Relaxed structures: Fm-3m PbSe(111) on P63mc MgTe(10-10)

2 cells of PbSe(111) on 1 of MgTe(10-10), with [1-10] along [1-210]; the film is strained by +4.8% and −1.2% in the plane and −2.1% along its normal. The learned potential PET-MAD placed the film on the substrate, for up to three pairs of terminations. DFT then relaxed up to 6 Å on each side of the interface, with the rest of the substrate held and the rest of the film rigid, and the same atoms of each slab alone.

The interface (10 Mg, 14 Pb, 14 Se and 10 Te atoms), relaxed in r2SCAN+rVV10:
48
Lattice="4.5544 0 0 0 7.4361 0 0 0 56" pbc="T T F"
Te 4.552 4.424 6.626
Mg 0.001 6.939 7.485
Mg 2.276 3.749 8.049
Te 2.28 0.881 8.183
Te 2.277 4.636 10.753
Mg 2.276 7.42 10.844
Te 0 0.947 12.098
Mg 0 3.738 12.098
Mg 0 0.02 14.727
Te 0 4.665 14.727
Te 2.277 0.947 16.042
Mg 2.277 3.738 16.042
Mg 2.277 0.02 18.672
Te 2.277 4.665 18.672
Te 0 1.002 19.881
Mg 0 3.793 20.064
Mg 4.553 0.046 22.447
Te 4.554 4.633 22.76
Te 2.276 0.945 23.824
Mg 2.276 3.719 24.285
Pb 4.552 6.621 25.657
Se 2.275 4.894 26.66
Se 4.55 1.401 27.32
Pb 2.273 0.283 28.843
Pb 4.552 3.938 28.76
Se 2.273 2.713 30.473
Se 4.55 6.359 30.645
Pb 4.55 1.517 32.304
Pb 2.272 5.235 32.304
Se 2.272 0.277 34.042
Se 4.55 3.995 34.042
Pb 2.272 2.756 35.779
Pb 4.55 6.474 35.779
Se 4.55 1.517 37.516
Se 2.272 5.235 37.516
Pb 2.272 0.277 39.253
Pb 4.55 3.995 39.253
Se 2.272 2.756 40.991
Se 4.55 6.474 40.991
Pb 4.55 1.517 42.728
Pb 2.272 5.235 42.728
Se 2.275 0.423 44.438
Se 4.553 4.018 44.486
Pb 2.274 2.853 46.132
Pb 4.552 6.541 46.3
Se 2.278 5.497 47.938
Se 0 1.602 48.016
Pb 2.276 0.389 49.366

The strained slab of Fm-3m PbSe(111) alone (14 Pb and 14 Se atoms), relaxed in r2SCAN+rVV10:
28
Lattice="4.5544 0 0 0 7.4361 0 0 0 38.4" pbc="T T F"
Pb 4.548 6.369 7.4
Se 2.271 5.115 8.692
Se 4.547 1.278 8.793
Pb 2.27 0.218 10.421
Pb 4.549 3.901 10.601
Se 2.27 2.707 12.23
Se 4.548 6.336 12.276
Pb 4.547 1.51 13.993
Pb 2.27 5.228 13.993
Se 2.27 0.271 15.73
Se 4.547 3.989 15.73
Pb 2.27 2.749 17.467
Pb 4.547 6.467 17.467
Se 4.547 1.51 19.204
Se 2.27 5.228 19.204
Pb 2.27 0.271 20.942
Pb 4.547 3.989 20.942
Se 2.27 2.749 22.679
Se 4.547 6.467 22.679
Pb 4.547 1.51 24.416
Pb 2.27 5.228 24.416
Se 2.273 0.416 26.127
Se 4.551 4.011 26.175
Pb 2.272 2.847 27.82
Pb 4.55 6.535 27.988
Se 2.276 5.49 29.627
Se 4.552 1.595 29.705
Pb 2.273 0.382 31.054
